Relaxed point defects in PbZn31Te32 (Pm)

Each is one defect in a periodic cell, named by the atoms that it adds and removes. Nearby atoms may have rearranged, and its site needn't be the most stable one. Unless it was free, the lattice is the bulk crystal's, which may come from another functional.

One Te vacancy (Pb2Te63Zn62, charge +2), loosely relaxed in r2SCAN+rVV10:
127
Lattice="8.6199 -8.6447 -0.1001 8.6199 8.6447 -0.1001 -0.0278 0 24.4811" pbc="T T T"
Pb 8.224 -0.001 0.202
Pb 0.652 -0.003 0.418
Te 6.474 -4.304 1.445
Te 10.77 -4.316 1.358
Te 15.11 -0.001 1.371
Te 6.474 4.303 1.445
Te 10.77 4.313 1.358
Te 10.987 -0.001 1.453
Te 5.278 0 1.923
Zn 15.003 -2.184 2.883
Zn 15.004 2.183 2.883
Zn 6.293 -2.197 3.023
Zn 10.756 -2.153 2.958
Zn 6.293 2.196 3.023
Zn 10.755 2.151 2.958
Zn 10.75 -5.968 3.335
Zn 10.75 5.967 3.334
Te 8.54 -2.127 4.425
Te 8.54 2.126 4.425
Te 8.533 -6.49 4.524
Te 12.897 -2.179 4.479
Te 12.897 2.178 4.479
Te 8.533 6.489 4.523
Te 4.272 -2.255 4.757
Te 4.272 2.254 4.757
Zn 8.526 -4.265 6.025
Zn 8.563 -0.001 6.023
Zn 12.872 0 5.981
Zn 17.201 -0.001 5.997
Zn 8.527 4.265 6.025
Zn 12.856 -4.231 6.15
Zn 12.856 4.229 6.149
Zn 4.219 0 6.174
Te 10.724 0 7.517
Te 15.035 0 7.487
Te 6.444 -4.336 7.636
Te 10.663 -4.284 7.571
Te 6.433 -0.001 7.585
Te 6.444 4.334 7.636
Te 10.663 4.284 7.571
Te 2.093 0 7.692
Zn 15.048 -2.14 9.047
Zn 15.048 2.139 9.048
Zn 10.7 -6.456 9.088
Zn 6.414 -2.151 9.128
Zn 10.699 -2.129 9.09
Zn 6.414 2.149 9.129
Zn 10.699 2.129 9.09
Zn 10.7 6.456 9.089
Te 8.581 -6.489 10.642
Te 8.569 -2.15 10.63
Te 12.884 -2.158 10.555
Te 8.57 2.148 10.63
Te 12.884 2.157 10.556
Te 8.581 6.487 10.642
Te 4.263 -2.168 10.655
Te 4.263 2.166 10.654
Zn 8.574 -4.316 12.14
Zn 12.885 -4.317 12.08
Zn 8.572 -0.002 12.148
Zn 12.884 -0.001 12.079
Zn 17.207 -0.001 12.057
Zn 8.574 4.314 12.139
Zn 12.885 4.315 12.08
Zn 4.264 -0.001 12.169
Te 10.747 -4.323 13.629
Te 10.748 -0.002 13.628
Te 15.052 -0.001 13.575
Te 10.747 4.319 13.63
Te 6.432 -4.323 13.68
Te 2.141 -0.002 13.735
Te 6.426 -0.001 13.676
Te 6.432 4.319 13.679
Zn 10.746 -2.161 15.135
Zn 15.054 -2.16 15.079
Zn 10.745 2.157 15.136
Zn 15.054 2.157 15.08
Zn 10.756 6.48 15.138
Zn 6.433 -2.159 15.182
Zn 2.137 2.161 15.238
Zn 6.432 2.157 15.183
Te 12.916 -2.159 16.635
Te 12.916 2.156 16.635
Te 8.608 -6.494 16.682
Te 4.303 -2.164 16.748
Te 8.603 -2.157 16.688
Te 4.303 2.161 16.749
Te 8.602 2.153 16.689
Te 8.607 6.49 16.681
Zn 12.918 -0.002 18.135
Zn 4.313 -4.333 18.232
Zn 8.61 -4.329 18.162
Zn 4.311 -0.002 18.244
Zn 8.61 -0.002 18.198
Zn 4.313 4.33 18.233
Zn 8.609 4.326 18.162
Zn -0.016 -0.002 18.292
Te 6.479 -4.367 19.744
Te 10.779 -4.319 19.677
Te 10.782 -0.002 19.71
Te 15.079 -0.001 19.663
Te 10.778 4.317 19.676
Te 6.478 4.366 19.745
Te 2.154 -0.001 19.807
Te 6.47 -0.001 19.771
Zn 10.735 -6.466 21.165
Zn 6.482 -2.204 21.205
Zn 10.812 -2.173 21.182
Zn 15.043 -2.137 21.176
Zn 15.043 2.135 21.175
Zn 6.482 2.201 21.205
Zn 10.812 2.17 21.181
Zn 10.734 6.464 21.165
Te 8.641 -2.249 22.721
Te 8.641 2.248 22.72
Te 8.622 -6.487 22.795
Te 4.306 -2.245 22.773
Te 12.927 -2.181 22.765
Te 4.307 2.243 22.773
Te 12.928 2.178 22.764
Te 8.622 6.485 22.796
Zn 4.624 -0.001 23.956
Zn 12.982 -0.002 24.221
Zn 8.563 -4.337 24.312
Zn 8.563 4.335 24.312
Zn 4.315 -4.33 24.412
Zn 4.315 4.326 24.413

One Te vacancy (Pb2Te63Zn62, charge -2), relaxed in r2SCAN+rVV10:
127
Lattice="8.6199 -8.6447 -0.1001 8.6199 8.6447 -0.1001 -0.0278 0 24.4811" pbc="T T T"
Zn 12.863 -4.244 -0.123
Zn 4.253 -4.208 -0.032
Pb 8.488 -0.119 0.116
Zn 3.703 0.451 0.071
Pb 1.276 -0.562 0.849
Te 15.367 0.026 1.343
Te 6.473 -4.31 1.428
Te 6.469 4.351 1.44
Te 10.789 -4.506 1.461
Te 11.198 0.009 1.53
Te 10.756 4.486 1.472
Te 5.794 0.054 1.681
Zn 10.792 -2.275 2.849
Zn 2.404 1.23 2.765
Zn 15.053 -2.108 2.863
Zn 10.826 2.253 2.878
Zn 6.504 -6.486 2.988
Zn 6.285 -2.183 2.993
Zn 6.342 2.23 3.039
Zn 1.979 -1.642 3.243
Te 8.712 -6.512 4.419
Te 8.565 -2.149 4.39
Te 8.613 2.143 4.42
Te 12.903 -2.191 4.459
Te 12.953 2.196 4.46
Te 4.2 -2.176 4.636
Te 4.219 2.183 4.599
Te 8.488 6.464 4.637
Zn 8.558 -4.358 5.895
Zn 8.572 -0.017 5.943
Zn 12.877 0.001 5.913
Zn 17.128 0.073 5.914
Zn 12.819 -4.319 5.997
Zn 8.542 4.249 6.021
Zn 12.848 4.307 6.013
Zn 4.298 0.027 6.078
Te 10.668 -4.296 7.529
Te 10.724 0.002 7.495
Te 15.005 0.016 7.503
Te 6.444 -4.317 7.557
Te 2.103 0.014 7.618
Te 6.461 -0.007 7.586
Te 6.395 4.284 7.592
Te 10.7 4.297 7.558
Zn 10.692 -6.475 9.019
Zn 15.012 -2.176 8.97
Zn 10.698 -2.142 9.029
Zn 10.698 2.137 9.047
Zn 15.008 2.184 8.991
Zn 10.699 6.501 9.019
Zn 6.423 -2.175 9.081
Zn 6.394 2.143 9.11
Te 12.871 -2.167 10.549
Te 8.561 -6.481 10.608
Te 4.258 -2.166 10.635
Te 8.573 -2.159 10.617
Te 8.564 2.157 10.623
Te 12.868 2.17 10.564
Te 8.563 6.48 10.594
Te 4.237 2.167 10.655
Zn 17.185 -0.006 12.008
Zn 8.57 -4.324 12.129
Zn 12.866 -4.319 12.082
Zn 8.564 -0.005 12.132
Zn 12.883 -0.003 12.064
Zn 8.569 4.33 12.126
Zn 12.864 4.335 12.079
Zn 4.235 -0.005 12.152
Te 10.729 -4.32 13.647
Te 10.738 -0.002 13.624
Te 15.05 -0.001 13.571
Te 10.727 4.333 13.643
Te 6.423 -4.311 13.682
Te 2.105 -0.002 13.725
Te 6.41 0.002 13.662
Te 6.425 4.331 13.683
Zn 15.044 -2.15 15.11
Zn 15.05 2.16 15.093
Zn 10.708 -6.492 15.163
Zn 6.413 -2.143 15.203
Zn 10.723 -2.15 15.164
Zn 6.425 2.156 15.191
Zn 10.722 2.155 15.151
Zn 10.724 6.496 15.17
Te 12.895 -2.152 16.648
Te 12.898 2.148 16.624
Te 8.575 -6.477 16.722
Te 8.577 -2.14 16.709
Te 4.274 2.127 16.726
Te 8.584 2.161 16.706
Te 8.586 6.506 16.72
Te 4.28 -2.152 16.758
Zn 12.913 4.299 18.15
Zn 8.566 -4.297 18.247
Zn 12.911 0.011 18.187
Zn 17.201 0.015 18.185
Zn 4.259 4.293 18.226
Zn 8.601 4.332 18.234
Zn 4.253 0.003 18.318
Zn 8.57 0.011 18.261
Te 10.763 -4.321 19.685
Te 10.761 0.013 19.735
Te 15.045 0.032 19.709
Te 6.412 4.311 19.708
Te 10.792 4.325 19.697
Te 6.415 -4.324 19.782
Te 6.431 -0.005 19.816
Te 2.13 0.012 19.871
Zn 10.793 -2.171 21.232
Zn 15.018 -2.196 21.16
Zn 10.66 -6.426 21.304
Zn 6.443 2.194 21.297
Zn 10.817 2.184 21.257
Zn 10.733 6.446 21.299
Zn 6.524 -6.442 21.398
Zn 6.32 -2.177 21.36
Te 8.601 -2.427 22.661
Te 8.635 2.256 22.741
Te 8.537 6.433 22.705
Te 12.925 -2.106 22.777
Te 4.285 2.315 22.811
Te 12.948 2.253 22.802
Te 8.623 -6.682 22.907
Te 4.219 -1.991 22.976
Zn 8.664 -4.494 24.343
Zn 13.18 0.069 24.285
Zn 8.621 4.387 24.336

One Te vacancy (Pb2Te63Zn62, charge +1, atomic moments summing to 0.5 μB), loosely relaxed in r2SCAN+rVV10:
127
Lattice="8.6199 -8.6447 -0.1001 8.6199 8.6447 -0.1001 -0.0278 0 24.4811" pbc="T T T"
Pb 7.87 0.005 0.089
Pb 0.686 0.006 0.418
Te 10.787 -4.313 1.358
Te 10.906 -0.001 1.365
Te 15.136 0.001 1.373
Te 10.788 4.312 1.36
Te 6.474 -4.279 1.454
Te 6.474 4.277 1.454
Te 5.032 -0.002 1.996
Zn 15 -2.188 2.871
Zn 10.751 -2.098 2.903
Zn 10.751 2.096 2.904
Zn 14.999 2.19 2.873
Zn 6.274 -2.115 2.99
Zn 6.272 2.113 2.989
Zn 10.769 -5.957 3.338
Zn 10.772 5.958 3.339
Te 8.533 -2.12 4.405
Te 8.531 2.117 4.405
Te 8.539 -6.488 4.518
Te 12.884 -2.169 4.464
Te 12.883 2.168 4.465
Te 8.54 6.487 4.517
Te 4.28 -2.278 4.789
Te 4.277 2.277 4.787
Zn 8.527 -4.255 6.006
Zn 8.571 -0.002 6.002
Zn 12.875 -0.001 5.969
Zn 17.202 -0.002 5.985
Zn 8.528 4.253 6.004
Zn 12.856 -4.2 6.149
Zn 4.219 -0.001 6.161
Zn 12.855 4.198 6.151
Te 10.727 -0.001 7.518
Te 15.036 -0.001 7.485
Te 6.448 -4.347 7.635
Te 10.659 -4.276 7.572
Te 6.438 -0.002 7.579
Te 6.449 4.344 7.634
Te 10.658 4.274 7.573
Te 2.091 -0.001 7.69
Zn 15.051 -2.138 9.043
Zn 15.05 2.136 9.045
Zn 10.698 -6.456 9.078
Zn 6.408 -2.157 9.114
Zn 10.696 -2.126 9.091
Zn 10.696 2.124 9.091
Zn 6.409 2.153 9.114
Zn 10.697 6.455 9.078
Te 8.583 -6.49 10.645
Te 8.561 -2.151 10.629
Te 12.885 -2.159 10.557
Te 8.561 2.148 10.63
Te 12.884 2.155 10.558
Te 8.582 6.486 10.644
Te 4.261 -2.172 10.651
Te 4.261 2.168 10.651
Zn 8.573 -4.315 12.141
Zn 12.885 -4.319 12.082
Zn 8.564 -0.002 12.146
Zn 12.886 -0.003 12.079
Zn 17.208 -0.003 12.057
Zn 8.573 4.312 12.142
Zn 12.885 4.315 12.083
Zn 4.267 -0.003 12.162
Te 10.747 -4.321 13.632
Te 10.744 -0.003 13.623
Te 15.054 -0.002 13.577
Te 10.746 4.315 13.633
Te 6.432 -4.322 13.685
Te 2.145 -0.003 13.731
Te 6.423 -0.001 13.678
Te 6.432 4.317 13.686
Zn 10.743 -2.156 15.141
Zn 15.058 -2.16 15.089
Zn 10.743 2.149 15.141
Zn 15.057 2.156 15.09
Zn 2.141 -2.163 15.24
Zn 6.436 -2.157 15.193
Zn 2.141 2.158 15.24
Zn 6.436 2.152 15.195
Te 12.915 -2.153 16.635
Te 12.915 2.148 16.635
Te 8.614 -6.498 16.682
Te 8.605 -2.152 16.696
Te 8.605 2.148 16.697
Te 8.614 6.494 16.682
Te 4.304 -2.162 16.752
Te 4.304 2.158 16.753
Zn 4.313 -4.337 18.236
Zn 8.618 -4.333 18.171
Zn 8.593 -0.003 18.229
Zn 12.911 -0.003 18.16
Zn 4.315 4.334 18.237
Zn 8.618 4.329 18.172
Zn -0.009 -0.002 18.309
Zn 4.31 -0.003 18.27
Te 6.482 -4.38 19.729
Te 10.787 -4.318 19.681
Te 10.778 -0.002 19.731
Te 15.083 -0.001 19.668
Te 10.787 4.319 19.682
Te 6.483 4.38 19.731
Te 2.152 -0.001 19.823
Te 6.462 -0.001 19.801
Zn 10.755 -6.462 21.19
Zn 6.473 -2.235 21.231
Zn 10.819 -2.18 21.214
Zn 15.053 -2.139 21.19
Zn 15.049 2.138 21.187
Zn 6.472 2.233 21.231
Zn 10.818 2.178 21.212
Zn 10.756 6.463 21.192
Te 8.643 -2.256 22.723
Te 8.644 2.263 22.721
Te 8.627 -6.48 22.801
Te 4.31 -2.229 22.781
Te 12.947 -2.171 22.777
Te 4.308 2.227 22.781
Te 12.945 2.169 22.776
Te 8.63 6.486 22.806
Zn 5.08 -0.001 23.877
Zn 8.569 -4.325 24.321
Zn 12.965 -0.001 24.275
Zn 8.571 4.331 24.323
Zn 4.331 -4.311 24.39
Zn 4.332 4.309 24.389

One Te vacancy (Pb2Te63Zn62, charge -1, atomic moments summing to 0.5 μB), loosely relaxed in r2SCAN+rVV10:
127
Lattice="8.6199 -8.6447 -0.1001 8.6199 8.6447 -0.1001 -0.0278 0 24.4811" pbc="T T T"
Zn 13.111 0.015 -0.13
Pb 8.197 0.002 0.079
Te 15.278 -0.013 1.315
Te 6.454 -4.328 1.438
Te 10.762 -4.333 1.353
Pb 2.2 -0.071 1.368
Te 10.938 -0.016 1.435
Te 6.47 4.314 1.44
Te 10.761 4.331 1.415
Te 5.412 -0.017 1.794
Zn 14.976 -2.103 2.829
Zn 14.962 2.084 2.816
Zn 10.711 -2.185 2.912
Zn 10.71 2.158 2.907
Zn 10.657 -6.396 2.996
Zn 6.212 -2.231 3.029
Zn 6.221 2.207 3.013
Zn 10.639 6.51 2.99
Te 8.494 -2.146 4.411
Te 8.492 2.116 4.412
Te 8.497 -6.492 4.505
Te 12.853 -2.183 4.452
Te 12.856 2.157 4.455
Te 8.491 6.44 4.527
Te 4.151 -2.266 4.683
Te 4.157 2.218 4.673
Zn 12.844 -0.013 5.936
Zn 17.155 -0.029 5.904
Zn 8.511 -4.298 5.972
Zn 8.533 -0.014 5.97
Zn 8.491 4.264 5.984
Zn 12.806 -4.268 6.052
Zn 4.218 -0.031 6.074
Zn 12.806 4.24 6.061
Te 10.693 -0.007 7.499
Te 15.005 -0.007 7.47
Te 6.401 -4.343 7.593
Te 10.643 -4.293 7.554
Te 2.072 -0.009 7.641
Te 6.403 -0.013 7.566
Te 6.385 4.311 7.606
Te 10.636 4.275 7.553
Zn 10.679 -6.483 9.037
Zn 15.015 -2.157 9
Zn 15.013 2.141 9.002
Zn 10.679 6.462 9.036
Zn 6.39 -2.17 9.092
Zn 10.678 -2.134 9.054
Zn 6.384 2.139 9.099
Zn 10.677 2.125 9.055
Te 12.861 -2.164 10.549
Te 12.859 2.156 10.55
Te 8.556 -6.49 10.618
Te 4.238 -2.176 10.64
Te 8.548 -2.158 10.62
Te 4.233 2.163 10.647
Te 8.548 2.151 10.62
Te 8.556 6.482 10.618
Zn 17.188 -0.003 12.035
Zn 8.561 -4.325 12.133
Zn 12.868 -4.322 12.076
Zn 4.238 -0.006 12.148
Zn 8.552 -0.002 12.137
Zn 12.873 -0.002 12.066
Zn 8.562 4.318 12.132
Zn 12.868 4.315 12.075
Te 10.734 -4.322 13.637
Te 10.735 0.002 13.622
Te 15.041 0 13.571
Te 10.734 4.325 13.636
Te 6.42 -4.323 13.684
Te 2.123 0.006 13.731
Te 6.403 0.002 13.669
Te 6.422 4.323 13.684
Zn 15.057 -2.154 15.1
Zn 15.054 2.155 15.103
Zn 10.753 -6.483 15.166
Zn 6.428 -2.15 15.196
Zn 10.748 -2.152 15.152
Zn 6.429 2.155 15.2
Zn 10.747 2.156 15.153
Zn 2.135 -2.152 15.256
Te 8.608 -6.494 16.703
Te 8.603 -2.146 16.693
Te 12.919 -2.142 16.652
Te 12.917 2.148 16.655
Te 8.604 2.165 16.696
Te 8.613 6.508 16.694
Te 4.305 -2.154 16.763
Te 4.307 2.169 16.77
Zn 8.614 -4.313 18.198
Zn 8.609 0.009 18.231
Zn 12.954 0 18.212
Zn 8.628 4.341 18.198
Zn 4.316 -4.329 18.27
Zn 4.281 0.005 18.304
Zn 4.334 4.346 18.281
Zn -0.007 0.006 18.372
Te 10.787 -4.316 19.683
Te 10.786 0.006 19.728
Te 15.102 0.008 19.73
Te 10.792 4.331 19.698
Te 6.487 -4.384 19.757
Te 6.475 0.004 19.783
Te 6.51 4.42 19.76
Te 2.159 0.009 19.864
Zn 6.492 -2.217 21.229
Zn 10.872 -2.178 21.219
Zn 6.527 2.237 21.202
Zn 10.868 2.183 21.224
Zn 10.668 -6.423 21.275
Zn 10.679 6.448 21.285
Zn 6.584 -6.483 21.406
Zn 6.598 6.516 21.425
Te 8.674 -2.334 22.688
Te 4.364 2.305 22.704
Te 8.677 2.326 22.697
Te 4.337 -2.23 22.767
Te 12.981 -2.14 22.79
Te 12.976 2.169 22.788
Te 8.673 -6.669 22.934
Te 8.698 6.658 22.972
Zn 4.03 0.079 23.934
Zn 8.57 -4.46 24.27
Zn 12.878 4.323 24.326
Zn 8.613 4.435 24.3
Zn 4.303 4.341 24.406

One Te vacancy (Pb2Te63Zn62, charge -3, atomic moments summing to 0.5 μB), loosely relaxed in r2SCAN+rVV10:
127
Lattice="8.6199 -8.6447 -0.1001 8.6199 8.6447 -0.1001 -0.0278 0 24.4811" pbc="T T T"
Pb 8.306 -0.002 -0.052
Zn 13.058 0.005 -0.106
Pb 1.804 -0.006 1.305
Te 15.221 0.001 1.314
Te 6.472 -4.336 1.449
Te 10.763 -4.299 1.398
Te 6.471 4.339 1.448
Te 10.764 4.298 1.4
Te 10.92 -0.001 1.486
Te 5.801 0.001 1.746
Zn 10.733 -2.184 2.923
Zn 15.008 -2.085 2.852
Zn 2.034 -2.032 2.902
Zn 2.036 2.026 2.898
Zn 15.008 2.086 2.851
Zn 10.735 2.182 2.923
Zn 6.288 -2.215 3.035
Zn 6.29 2.218 3.032
Te 8.537 -6.449 4.52
Te 8.539 -2.158 4.468
Te 12.874 -2.185 4.48
Te 8.54 2.158 4.467
Te 12.875 2.185 4.48
Te 8.536 6.45 4.522
Te 4.161 -2.227 4.615
Te 4.163 2.228 4.611
Zn 12.857 0 5.927
Zn 17.158 0.001 5.861
Zn 8.498 -4.313 6.002
Zn 12.829 -4.316 6.022
Zn 4.233 0.002 5.995
Zn 8.539 0.001 5.969
Zn 8.498 4.312 6.001
Zn 12.829 4.315 6.022
Te 10.703 -0.001 7.513
Te 15.018 -0.001 7.483
Te 6.388 -4.318 7.631
Te 10.662 -4.299 7.559
Te 2.087 -0.001 7.612
Te 6.396 0 7.562
Te 6.389 4.314 7.63
Te 10.662 4.298 7.559
Zn 10.689 -6.492 9.016
Zn 15.012 -2.151 8.999
Zn 10.689 -2.142 9.045
Zn 10.69 2.141 9.045
Zn 15.012 2.147 9
Zn 10.689 6.49 9.016
Zn 6.382 -2.14 9.093
Zn 6.382 2.138 9.094
Te 8.565 -6.489 10.616
Te 8.552 -2.153 10.619
Te 12.863 -2.162 10.566
Te 8.553 2.15 10.619
Te 12.863 2.16 10.566
Te 8.565 6.485 10.616
Te 4.235 -2.161 10.659
Te 4.234 2.157 10.659
Zn 17.194 -0.003 12.025
Zn 8.57 -4.323 12.126
Zn 12.872 -4.327 12.081
Zn 8.565 -0.002 12.133
Zn 12.88 -0.002 12.076
Zn 8.57 4.319 12.125
Zn 12.872 4.324 12.082
Zn 4.245 -0.003 12.171
Te 10.733 -4.325 13.642
Te 10.736 -0.004 13.625
Te 15.052 -0.001 13.574
Te 10.733 4.318 13.642
Te 6.428 -4.324 13.685
Te 2.116 -0.007 13.731
Te 6.421 -0.002 13.67
Te 6.429 4.318 13.684
Zn 15.055 -2.157 15.105
Zn 15.056 2.151 15.107
Zn 10.738 -6.498 15.159
Zn 6.433 -2.153 15.204
Zn 10.731 -2.152 15.16
Zn 6.435 2.148 15.203
Zn 10.732 2.146 15.157
Zn 10.735 6.488 15.164
Te 12.906 -2.146 16.634
Te 12.905 2.138 16.633
Te 8.606 -6.504 16.7
Te 8.597 -2.155 16.706
Te 4.294 -2.144 16.741
Te 4.297 2.136 16.739
Te 8.599 2.153 16.705
Te 8.602 6.502 16.702
Zn 4.302 -4.327 18.239
Zn 8.621 -4.335 18.227
Zn 12.941 -0.004 18.211
Zn 4.305 4.318 18.239
Zn 8.619 4.331 18.226
Zn 4.272 -0.003 18.328
Zn 8.595 -0.001 18.261
Zn -0.013 -0.001 18.392
Te 6.455 -4.386 19.709
Te 10.808 -4.35 19.677
Te 10.781 0 19.732
Te 15.082 0.001 19.719
Te 10.805 4.35 19.678
Te 6.457 4.385 19.713
Te 6.461 0 19.799
Te 2.152 0 19.878
Zn 6.445 -2.247 21.245
Zn 10.854 -2.201 21.226
Zn 6.444 2.246 21.249
Zn 10.852 2.201 21.226
Zn 10.696 -6.444 21.342
Zn 10.696 6.444 21.342
Zn 6.568 -6.462 21.395
Zn 6.569 6.466 21.397
Te 8.656 -2.43 22.63
Te 8.655 2.429 22.633
Te 4.345 -2.204 22.814
Te 12.963 -2.15 22.779
Te 4.342 2.204 22.818
Te 12.962 2.155 22.777
Te 8.64 -6.683 22.914
Te 8.642 6.684 22.917
Zn 8.61 -4.49 24.307
Zn 12.884 -4.318 24.321
Zn 3.872 -0.002 24.266
Zn 12.884 4.324 24.322
Zn 8.611 4.489 24.309

One Zn vacancy (Pb2Te64Zn61, charge -2), relaxed in r2SCAN+rVV10:
127
Lattice="8.6199 -8.6447 -0.1001 8.6199 8.6447 -0.1001 -0.0278 0 24.4811" pbc="T T T"
Zn 12.776 0 -0.119
Te 10.819 -4.347 1.402
Te 2.086 0 1.414
Te 10.621 0 1.435
Te 10.819 4.348 1.401
Te 6.496 -4.292 1.465
Te 6.496 4.294 1.466
Te 5.677 0.001 1.832
Te 14.474 0.001 1.885
Zn 10.723 -2.188 2.924
Zn 10.723 2.189 2.924
Zn 2.075 -2.067 2.982
Zn 2.073 2.068 2.983
Zn 6.35 -6.346 3.117
Zn 6.376 -2.124 3.064
Zn 6.376 2.125 3.064
Zn 6.35 6.348 3.118
Te 8.572 -6.468 4.528
Te 8.579 -2.17 4.523
Te 8.579 2.171 4.523
Te 8.572 6.469 4.527
Te 4.187 -2.222 4.631
Te 12.806 -2.237 4.568
Te 4.187 2.223 4.63
Te 12.807 2.237 4.567
Zn 17.174 0 5.916
Zn 8.534 -4.32 6.041
Zn 4.229 0.001 6.027
Zn 8.569 0.001 6.019
Zn 12.862 0.001 5.959
Zn 8.535 4.322 6.041
Zn 12.754 -4.352 6.095
Zn 12.755 4.352 6.094
Te 15.031 0.001 7.489
Te 6.383 -4.316 7.609
Te 10.64 -4.321 7.64
Te 2.102 0 7.647
Te 6.404 0.001 7.569
Te 10.728 0.001 7.556
Te 6.383 4.317 7.609
Te 10.641 4.323 7.64
Zn 15.021 -2.161 9.001
Zn 15.022 2.163 9.001
Zn 10.696 -6.51 9.08
Zn 6.403 -2.147 9.096
Zn 10.699 -2.137 9.085
Zn 6.403 2.148 9.096
Zn 10.699 2.138 9.085
Zn 10.696 6.511 9.081
Te 8.56 -6.488 10.629
Te 8.558 -2.154 10.627
Te 12.884 -2.163 10.571
Te 8.558 2.154 10.627
Te 12.885 2.163 10.57
Te 8.559 6.488 10.629
Te 4.264 -2.158 10.666
Te 4.264 2.158 10.666
Zn 17.195 0 12.03
Zn 8.583 -4.321 12.131
Zn 12.893 -4.326 12.084
Zn 8.572 0 12.132
Zn 12.893 0.001 12.077
Zn 8.583 4.321 12.131
Zn 12.893 4.326 12.084
Zn 4.272 0 12.176
Te 10.754 -4.324 13.638
Te 10.749 0 13.617
Te 15.068 -0.001 13.572
Te 10.754 4.323 13.638
Te 6.45 -4.321 13.688
Te 2.13 0 13.717
Te 6.445 0 13.676
Te 6.45 4.32 13.688
Zn 6.477 -6.495 15.196
Zn 6.474 -2.151 15.202
Zn 10.76 -2.149 15.15
Zn 10.76 2.149 15.15
Zn 6.475 2.151 15.202
Zn 6.477 6.494 15.196
Zn 2.148 -2.149 15.252
Zn 2.149 2.148 15.252
Te 12.95 -2.127 16.613
Te 12.95 2.127 16.613
Te 8.64 -6.494 16.71
Te 8.637 -2.155 16.717
Te 4.332 -2.135 16.722
Te 4.332 2.134 16.722
Te 8.637 2.154 16.718
Te 8.64 6.494 16.711
Zn 4.359 -4.334 18.174
Zn 8.662 -4.328 18.241
Zn 12.975 0 18.197
Zn 4.358 4.333 18.174
Zn 8.662 4.328 18.242
Zn 4.354 0 18.311
Zn 8.625 -0.001 18.276
Zn 0.049 0 18.372
Te 10.892 -4.321 19.639
Te 10.892 4.319 19.639
Te 6.473 -4.338 19.703
Te 10.836 -0.001 19.734
Te 15.134 0 19.708
Te 6.473 4.337 19.703
Te 2.223 0 19.849
Te 6.504 -0.001 19.826
Zn 10.931 -2.204 21.211
Zn 10.932 2.202 21.21
Zn 6.526 -6.444 21.302
Zn 2.429 -2.217 21.333
Zn 6.413 -2.244 21.318
Zn 2.428 2.217 21.335
Zn 6.413 2.243 21.318
Zn 6.525 6.444 21.302
Te 8.782 -6.277 22.605
Te 8.72 -2.372 22.599
Te 8.721 2.373 22.598
Te 8.783 6.277 22.603
Te 13.017 -2.156 22.82
Te 13.017 2.155 22.821
Te 4.419 -2.019 22.97
Te 4.419 2.021 22.97
Zn 4.328 -4.229 24.345
Pb 7.957 -0.002 24.349
Pb 16.713 0.001 24.254
Zn 4.328 4.229 24.346
Zn 8.64 -4.324 24.366
Zn 8.639 4.326 24.365
